Relaxed structures: Sr(001) on TiC(001) (rock salt structure)

The metal film is strained to fit the substrate, and the learned potential PET-MAD placed it. DFT then relaxed the substrate's upper half and the film's two nearest planes, with the rest of the film rigid.

The strained film alone (24 Sr atoms), relaxed in r2SCAN+rVV10:
24
Lattice="-9.1659 0 0 -3.0553 -12.2212 0 0 0 29.4798" pbc="T T F"
Sr -4.154 -11.229 14.919
Sr -9.703 -9.237 14.937
Sr -6.228 -7.061 14.935
Sr -2.595 -5.184 14.921
Sr -8.29 -3.016 14.928
Sr -4.664 -1.054 14.917
Sr -6.943 -10.215 17.921
Sr -3.395 -8.172 17.915
Sr -8.998 -6.128 17.937
Sr -5.433 -4.086 17.909
Sr -1.88 -2.055 17.921
Sr -7.465 -0.026 17.923
Sr -4.16 -11.231 20.94
Sr -9.761 -9.194 20.94
Sr -6.197 -7.157 20.94
Sr -2.632 -5.12 20.94
Sr -8.234 -3.083 20.94
Sr -4.669 -1.046 20.94
Sr -6.961 -10.212 23.973
Sr -3.396 -8.175 23.973
Sr -8.998 -6.138 23.973
Sr -5.433 -4.102 23.973
Sr -1.869 -2.065 23.973
Sr -7.47 -0.028 23.973

The substrate's slab alone (48 C and 48 Ti atoms), relaxed in r2SCAN+rVV10:
96
Lattice="-9.1659 0 0 -3.0553 -12.2212 0 0 0 29.4798" pbc="T T F"
C -10.693 -10.695 5.5
C -7.638 -10.695 5.5
C -4.583 -10.695 5.5
C -10.693 -7.639 5.5
C -7.638 -7.639 5.5
C -4.583 -7.639 5.5
C -7.638 -4.584 5.5
C -4.583 -4.584 5.5
C -1.527 -4.584 5.5
C -7.638 -1.529 5.5
C -4.583 -1.529 5.5
C -1.527 -1.529 5.5
Ti -9.165 -9.166 5.599
Ti -6.11 -9.166 5.599
Ti -3.055 -9.166 5.599
Ti -9.165 -6.111 5.599
Ti -6.11 -6.111 5.599
Ti -3.055 -6.111 5.599
Ti -9.165 -3.056 5.599
Ti -6.11 -3.056 5.599
Ti -3.055 -3.056 5.599
Ti -6.11 0 5.599
Ti -3.055 0 5.599
Ti 0 0 5.599
Ti -10.694 -10.693 7.687
Ti -7.638 -10.693 7.687
Ti -4.583 -10.693 7.687
C -9.166 -9.166 7.687
C -6.111 -9.166 7.687
C -3.055 -9.166 7.687
Ti -10.693 -7.638 7.687
Ti -7.638 -7.638 7.687
Ti -4.583 -7.638 7.687
C -9.166 -6.111 7.687
C -6.111 -6.111 7.687
C -3.055 -6.111 7.687
Ti -7.638 -4.583 7.687
Ti -4.583 -4.583 7.687
Ti -1.528 -4.583 7.687
C -9.166 -3.055 7.687
C -6.111 -3.055 7.687
C -3.055 -3.055 7.687
Ti -7.638 -1.528 7.687
Ti -4.583 -1.528 7.687
Ti -1.528 -1.528 7.687
C -6.111 0 7.687
C -3.055 0 7.687
C 0 0 7.687
C -10.694 -10.693 9.841
C -7.638 -10.693 9.841
C -4.583 -10.693 9.841
Ti -9.166 -9.166 9.824
Ti -6.111 -9.166 9.824
Ti -3.055 -9.166 9.824
C -10.694 -7.638 9.841
C -7.638 -7.638 9.841
C -4.583 -7.638 9.841
Ti -9.166 -6.111 9.824
Ti -6.111 -6.111 9.824
Ti -3.055 -6.111 9.824
C -7.638 -4.583 9.841
C -4.583 -4.583 9.841
C -1.528 -4.583 9.841
Ti -9.166 -3.055 9.824
Ti -6.111 -3.055 9.824
Ti -3.055 -3.055 9.824
C -7.638 -1.528 9.841
C -4.583 -1.528 9.841
C -1.528 -1.528 9.841
Ti -6.111 0 9.824
Ti -3.055 0 9.824
Ti 0 0 9.824
Ti -10.693 -10.693 11.924
Ti -7.638 -10.693 11.924
Ti -4.583 -10.693 11.924
Ti -10.693 -7.638 11.924
Ti -7.638 -7.638 11.924
Ti -4.583 -7.638 11.924
Ti -7.638 -4.583 11.924
Ti -4.583 -4.583 11.924
Ti -1.528 -4.583 11.924
Ti -7.638 -1.527 11.924
Ti -4.583 -1.527 11.924
Ti -1.527 -1.527 11.924
C -9.166 -9.165 12.027
C -6.111 -9.165 12.027
C -3.056 -9.165 12.027
C -9.166 -6.11 12.027
C -6.111 -6.11 12.027
C -3.056 -6.11 12.027
C -9.166 -3.055 12.027
C -6.111 -3.055 12.027
C -3.056 -3.055 12.027
C -6.111 0.001 12.027
C -3.056 0.001 12.027
C 0 0.001 12.027

The strained film alone (24 Sr atoms), relaxed in r2SCAN+rVV10:
24
Lattice="-9.1659 0 0 -3.0553 -12.2212 0 0 0 29.4798" pbc="T T F"
Sr -4.171 -11.245 14.329
Sr -9.772 -9.208 14.329
Sr -6.207 -7.171 14.329
Sr -2.643 -5.135 14.329
Sr -8.244 -3.098 14.329
Sr -4.68 -1.061 14.329
Sr -6.977 -10.221 17.289
Sr -3.412 -8.184 17.289
Sr -9.014 -6.147 17.289
Sr -5.449 -4.111 17.289
Sr -1.885 -2.074 17.289
Sr -7.486 -0.037 17.289
Sr -4.176 -11.236 20.32
Sr -9.778 -9.199 20.32
Sr -6.213 -7.162 20.32
Sr -2.649 -5.126 20.32
Sr -8.25 -3.089 20.32
Sr -4.686 -1.052 20.32
Sr -6.977 -10.218 23.353
Sr -3.413 -8.181 23.353
Sr -9.014 -6.144 23.353
Sr -5.45 -4.107 23.353
Sr -1.885 -2.07 23.353
Sr -7.486 -0.034 23.353
